Relaxed structures: Im-3m W(100) on Pmc21 AlGaN2(010) [wurtzite (10-10)]

5 cells of W(100) on 3 of AlGaN2(010), with [001] along [100]; the film is strained by −0.5% and −3.4% in the plane and +1.6% along its normal. The learned potential PET-MAD placed the film on the substrate, for up to three pairs of terminations. DFT then relaxed up to 6 Å on each side of the interface, with the rest of the substrate held and the rest of the film rigid, and the same atoms of each slab alone.

The interface (Al24Ga24N48W40), relaxed in r2SCAN+rVV10:
136
Lattice="3.1415 0 0 0 15.2632 0 0 0 48" pbc="T T F"
N 0 1.965 7.457
N 0 7.053 7.457
N 0 12.14 7.457
Ga 3.141 0.17 7.671
Ga 3.141 5.258 7.671
Ga 3.141 10.345 7.671
Al 1.572 2.531 8.22
Al 1.572 7.619 8.22
Al 1.572 12.707 8.22
N 1.571 4.422 8.326
N 1.571 9.51 8.326
N 1.571 14.598 8.326
Al 1.571 0.012 10.145
N 1.57 1.895 10.061
Al 1.571 5.1 10.145
N 1.57 6.983 10.061
Al 1.571 10.187 10.145
N 1.57 12.07 10.061
Ga 3.141 2.53 10.989
N 3.141 4.499 10.971
Ga 3.141 7.618 10.989
N 3.141 9.587 10.971
Ga 3.141 12.706 10.989
N 3.141 14.674 10.971
Ga 0 0.002 12.829
Ga 0 5.09 12.829
Ga 0 10.178 12.829
N 0 1.963 12.858
N 0 7.051 12.858
N 0 12.139 12.858
Al 1.571 2.544 13.73
Al 1.571 7.632 13.73
Al 1.571 12.72 13.73
N 1.571 4.433 13.767
N 1.571 9.52 13.767
N 1.571 14.608 13.767
Al 1.571 0 15.532
N 1.571 1.889 15.495
Al 1.571 5.088 15.532
N 1.571 6.976 15.495
Al 1.571 10.176 15.532
N 1.571 12.064 15.495
Ga 0 2.546 16.433
N 0 4.507 16.404
Ga 0 7.634 16.433
N 0 9.595 16.404
Ga 0 12.722 16.433
N 0 14.683 16.404
Ga 0 0.002 18.264
N 0 1.963 18.293
Ga 0 5.09 18.264
N 0 7.051 18.293
Ga 0 10.178 18.264
N 0 12.139 18.293
Al 1.571 2.544 19.165
N 1.571 4.433 19.202
Al 1.571 7.632 19.165
N 1.571 9.52 19.202
Al 1.571 12.72 19.165
N 1.571 14.608 19.202
N 1.571 1.889 20.93
N 1.571 6.976 20.93
N 1.571 12.064 20.93
Al 1.571 0 20.967
Al 1.571 5.088 20.967
Al 1.571 10.176 20.967
N 0 4.507 21.839
N 0 9.595 21.839
N 0 14.683 21.839
Ga 0 2.546 21.868
Ga 0 7.634 21.868
Ga 0 12.722 21.868
N 3.141 1.952 23.706
Ga 0 5.071 23.715
N 0.002 7.022 23.688
Ga 0.001 10.183 23.682
N 0 12.141 23.702
Ga 3.141 15.257 23.76
Al 1.573 7.599 24.532
Al 1.57 2.533 24.57
N 1.571 9.481 24.594
Al 1.571 12.724 24.567
N 1.571 4.426 24.685
N 1.57 14.6 24.767
N 1.572 11.957 26.235
N 1.569 1.845 26.283
N 1.576 6.981 26.273
Al 1.572 10.089 26.353
Al 1.571 5.095 26.481
Al 1.569 15.235 26.622
Ga 3.14 2.416 27.249
Ga 0.007 7.59 27.279
N 0.001 9.693 27.335
Ga 0.001 12.245 27.295
N 0 4.491 27.402
N 3.139 14.871 27.71
W 3.135 0.99 29.441
W 3.136 3.981 29.376
W 3.138 10.223 29.353
W 3.136 13.46 29.451
W 3.13 7.019 29.731
W 1.564 2.525 31.017
W 1.562 8.662 31.007
W 1.564 11.707 30.952
W 1.56 5.521 31.098
W 1.564 14.77 31.077
W 3.133 10.19 32.611
W 3.134 13.208 32.64
W 3.134 1.018 32.662
W 3.133 4.032 32.667
W 3.133 7.118 32.706
W 1.562 8.652 34.232
W 1.563 11.689 34.229
W 1.563 14.736 34.247
W 1.563 2.525 34.258
W 1.562 5.577 34.258
W 3.134 1 35.858
W 3.134 4.053 35.858
W 3.134 7.106 35.858
W 3.134 10.158 35.858
W 3.134 13.211 35.858
W 1.563 2.527 37.433
W 1.563 5.579 37.433
W 1.563 8.632 37.433
W 1.563 11.685 37.433
W 1.563 14.737 37.433
W 3.136 1.001 39.091
W 3.136 4.053 39.091
W 3.136 7.106 39.091
W 3.136 10.159 39.091
W 3.136 13.211 39.091
W 1.569 2.526 40.541
W 1.569 5.579 40.541
W 1.569 8.632 40.541
W 1.569 11.684 40.541
W 1.569 14.737 40.541

The strained slab of Im-3m W(100) alone (W40), relaxed in r2SCAN+rVV10:
40
Lattice="3.1415 0 0 0 15.2632 0 0 0 24" pbc="T T F"
W 3.135 0.936 6.524
W 3.135 3.989 6.524
W 3.135 7.042 6.524
W 3.135 10.094 6.524
W 3.135 13.147 6.524
W 1.563 2.463 7.976
W 1.563 5.516 7.976
W 1.563 8.569 7.976
W 1.563 11.621 7.976
W 1.563 14.674 7.976
W 3.134 0.937 9.608
W 3.134 3.99 9.608
W 3.134 7.042 9.608
W 3.134 10.095 9.608
W 3.134 13.148 9.608
W 1.563 2.463 11.197
W 1.563 5.516 11.197
W 1.563 8.569 11.197
W 1.563 11.621 11.197
W 1.563 14.674 11.197
W 3.134 0.937 12.808
W 3.134 3.99 12.808
W 3.134 7.043 12.808
W 3.134 10.095 12.808
W 3.134 13.148 12.808
W 1.563 2.463 14.383
W 1.563 5.516 14.383
W 1.563 8.569 14.383
W 1.563 11.621 14.383
W 1.563 14.674 14.383
W 3.136 0.938 16.041
W 3.136 3.99 16.041
W 3.136 7.043 16.041
W 3.136 10.095 16.041
W 3.136 13.148 16.041
W 1.569 2.463 17.491
W 1.569 5.516 17.491
W 1.569 8.568 17.491
W 1.569 11.621 17.491
W 1.569 14.674 17.491
